Relaxed surfaces of Ag2Hg3Ga2S2Cl6 (P-1)

Miller indices refer to the conventional cell with roughly a = 6.3 Å, b = 7.2 Å, c = 10.2 Å, alpha = 83.4°, beta = 86.8°, gamma = 120.6°. A slab's termination, or an adsorbate's site, needn't be the most stable one. Unless it was free, the lattice is the bulk crystal's, which may come from another functional.

A (10-1) slab (6 Ag, 18 Cl, 6 Ga, 9 Hg and 6 S atoms), relaxed in r2SCAN with the first 15 atoms held:
45
Lattice="7.2698 0 0 -1.9861 12.2593 0 0 0 27.4043" pbc="T T F"
Cl 5.739 7.7 11.71
Cl 4.048 4.464 12.325
S 2.099 7.719 12.585
Ag -0.155 5.743 12.756
Ga 4.16 8.404 13.124
Hg 0.985 9.907 13.072
Cl 4.238 10.586 13.124
Hg -0.152 12.184 13.702
Cl 4.714 1.522 14.281
Hg 0.697 2.201 14.333
Ga 4.792 3.704 14.28
Ag 1.837 6.365 14.648
S -0.417 4.389 14.819
Cl 4.904 7.644 15.079
Cl 3.212 4.408 15.695
Cl 1.512 4.798 7.08
Cl -0.047 1.5 7.803
S 5.133 4.723 8.127
Cl -0.034 7.695 8.376
Ga -0.086 5.518 8.485
Ag 2.451 3.046 8.628
Hg 3.976 6.802 8.838
Hg 2.807 9.047 9.492
Ga 0.591 0.676 9.724
Cl -1.465 10.754 9.668
Ag 4.885 3.155 10.003
Hg 1.754 11.4 10.003
S 2.637 1.361 10.409
Cl 0.793 4.844 10.444
Cl 6.32 1.378 11.196
Cl 2.632 10.73 16.209
Cl 0.889 7.264 16.96
S -0.955 10.747 16.996
Hg -0.071 0.708 17.402
Ag 4.067 8.953 17.401
Cl 3.147 1.354 17.736
Ga 1.091 11.432 17.68
Hg 6.145 3.061 17.913
Hg 4.976 5.306 18.566
Ag -0.768 9.062 18.777
Ga 1.769 6.59 18.92
Cl 1.716 4.413 19.029
S 3.819 7.385 19.278
Cl 1.729 10.608 19.601
Cl 0.17 7.31 20.325

A (001) slab (4 Ag, 12 Cl, 4 Ga, 6 Hg and 4 S atoms), relaxed in r2SCAN with the first 16 atoms held:
30
Lattice="6.3113 0 0 2.6087 6.2563 0 0 0 34.2205" pbc="T T F"
Hg 4.026 2.656 12.021
Cl 3.739 5.832 13.025
Hg 6.147 2.59 13.56
Cl 6.898 5.957 14.633
Ga 2.137 0.263 14.837
S 1.801 2.458 15.105
Cl 4.091 5.267 16.558
Ag 7.79 4.886 16.842
Ag 7.153 2.196 17.379
Cl 4.54 1.814 17.663
S 6.831 4.624 19.115
Ga 3.886 0.563 19.384
Cl 1.733 1.125 19.587
Hg 2.484 4.492 20.661
Cl 4.893 1.25 21.196
Hg 4.606 4.426 22.2
Cl 6.552 4.748 6.788
Cl 3.359 3.952 8.036
Ag 8.2 6.179 8.199
Ga 5.511 3.945 8.573
S 6.018 1.95 9.413
Cl 5.927 5.438 10.143
Hg 1.837 2.363 10.607
Hg 6.794 4.719 23.613
Cl 2.705 1.644 24.077
S 2.613 5.132 24.807
Ga 3.121 3.137 25.648
Ag 0.431 0.903 26.021
Cl 5.272 3.13 26.184
Cl 2.079 2.334 27.432

A (011) slab (4 Ag, 12 Cl, 4 Ga, 6 Hg and 4 S atoms), relaxed in r2SCAN with the first 12 atoms held:
30
Lattice="6.3113 0 0 2.0287 11.1235 0 0 0 24.9515" pbc="T T F"
Ga 1.632 1.765 10.667
S 5.858 6.444 10.676
Cl 2.286 3.844 11.119
Cl 5.791 1.805 11.264
Ag 4.899 4.258 11.353
Cl 2.639 0.384 12.027
Cl 7.796 9.708 12.925
Ag 5.536 5.834 13.599
Cl 4.644 8.287 13.688
Cl 1.837 6.248 13.833
S 4.577 3.648 14.275
Ga 2.491 8.327 14.284
Cl 5.392 7.456 7.236
Cl 5.529 3.891 7.953
Cl 2.112 5.835 7.979
Ag 2.966 3.405 8.167
S 2.003 1.182 8.549
Ga 6.255 5.925 8.521
Hg 5.982 10.843 9.095
Hg 1.774 9.376 9.673
Hg 3.896 7.915 10.179
Hg 6.539 2.177 14.773
Hg 2.35 0.716 15.279
Hg 6.481 10.372 15.857
Ga 4.18 4.167 16.431
S 2.121 8.91 16.402
Ag 7.468 6.687 16.785
Cl 2.011 4.257 16.973
Cl 4.906 6.201 16.999
Cl 5.043 2.636 17.715

A (-144) slab (14 Ag, 42 Cl, 14 Ga, 21 Hg and 14 S atoms), relaxed in r2SCAN with the first 71 atoms held:
105
Lattice="11.9195 0 0 -5.3856 21.7766 0 0 0 29.615" pbc="T T F"
Cl 1.486 8.141 11.413
S -1.925 9.823 11.413
Ga 3.191 9.57 11.492
Hg 7.919 11.215 11.555
Ag -2.322 19.967 11.554
Hg 5.818 12.776 11.711
Cl 7.11 3.102 11.845
Ag 2.039 5.584 11.867
Cl 4.648 5.654 11.941
Hg 3.717 14.336 11.867
Ga -3.475 15.982 11.93
S 1.641 15.728 12.008
Cl -1.769 17.41 12.008
Cl 3.753 2.458 12.962
Ga 5.459 3.887 13.04
S 0.343 4.14 12.962
Cl -2.664 14.214 13.029
Hg 10.187 5.533 13.103
Ag -0.055 14.285 13.103
Cl 6.794 16.766 13.124
Hg 8.086 7.093 13.259
Hg 5.984 8.653 13.415
Cl 3.992 19.196 13.394
Ag -1.079 21.678 13.416
Ga -1.207 10.299 13.478
Cl 1.53 21.748 13.489
S 3.909 10.045 13.556
Cl 0.498 11.727 13.557
Cl 0.635 18.552 14.51
S -2.775 20.234 14.51
Cl -0.396 8.531 14.578
Ga 2.341 19.981 14.588
Ag 2.213 8.602 14.651
Cl 9.062 11.084 14.673
Hg -4.851 21.627 14.651
Hg 10.353 1.41 14.808
Cl 6.259 13.513 14.942
Hg 8.252 2.971 14.964
Ga 1.061 4.616 15.027
Ag 1.188 15.995 14.964
Cl 3.797 16.066 15.037
S 6.176 4.363 15.105
Cl 2.766 6.045 15.105
Cl 1.872 2.849 16.126
Cl 2.903 12.87 16.058
Ga 4.608 14.298 16.137
S -0.508 14.552 16.059
Ag 4.481 2.919 16.199
Cl -0.59 5.401 16.221
Hg -2.583 15.944 16.2
Hg 7.235 17.504 16.356
Cl 8.527 7.831 16.491
Ag 3.456 10.312 16.512
Hg 5.134 19.064 16.512
Cl 6.065 10.383 16.586
Ga -2.057 20.71 16.575
Cl 5.034 0.362 16.653
S 3.058 20.457 16.653
Cl 5.171 7.187 17.607
S 1.76 8.869 17.607
Ga 6.876 8.615 17.685
Hg -0.316 10.261 17.748
Cl -1.247 18.943 17.674
Ag 1.363 19.013 17.748
Cl -3.708 21.495 17.77
Hg -2.417 11.821 17.904
Ag 5.723 4.63 18.061
Hg 7.402 13.382 18.06
Ga 0.21 15.028 18.123
S 5.326 14.774 18.202
Cl 1.916 16.456 18.202
Cl -0.462 20.122 7.164
Cl 2.579 1.072 7.914
Ga -1.739 21.122 8.592
Cl 2.7 14.662 8.722
Cl 0.08 16.998 8.781
Ag -2.452 17.064 9.036
Cl -3.411 19.56 9.095
Cl -0.663 13.76 9.793
Ga 0.971 15.275 9.896
S 7.709 15.536 9.877
Hg 5.584 16.868 10.104
Cl 4.861 8.865 10.285
Hg 3.368 18.312 10.287
Hg 1.243 19.87 10.337
Cl 2.393 11.352 10.392
S -0.624 21.478 10.541
Ag -0.166 11.302 10.568
Ag 3.568 13.296 19.047
S 4.025 3.119 19.074
Cl 1.009 13.245 19.223
Hg 2.159 4.727 19.278
Hg 0.033 6.285 19.328
Cl -1.46 15.732 19.33
Hg 9.737 7.729 19.511
S 7.612 9.061 19.738
Ga 2.43 9.322 19.719
Cl 4.064 10.837 19.822
Cl 6.812 5.037 20.52
Ag 5.853 7.533 20.579
Cl 3.321 7.599 20.834
Cl 0.701 9.935 20.893
Ga 5.14 3.475 21.023
Cl 6.208 1.749 21.701
Cl 3.863 4.475 22.451
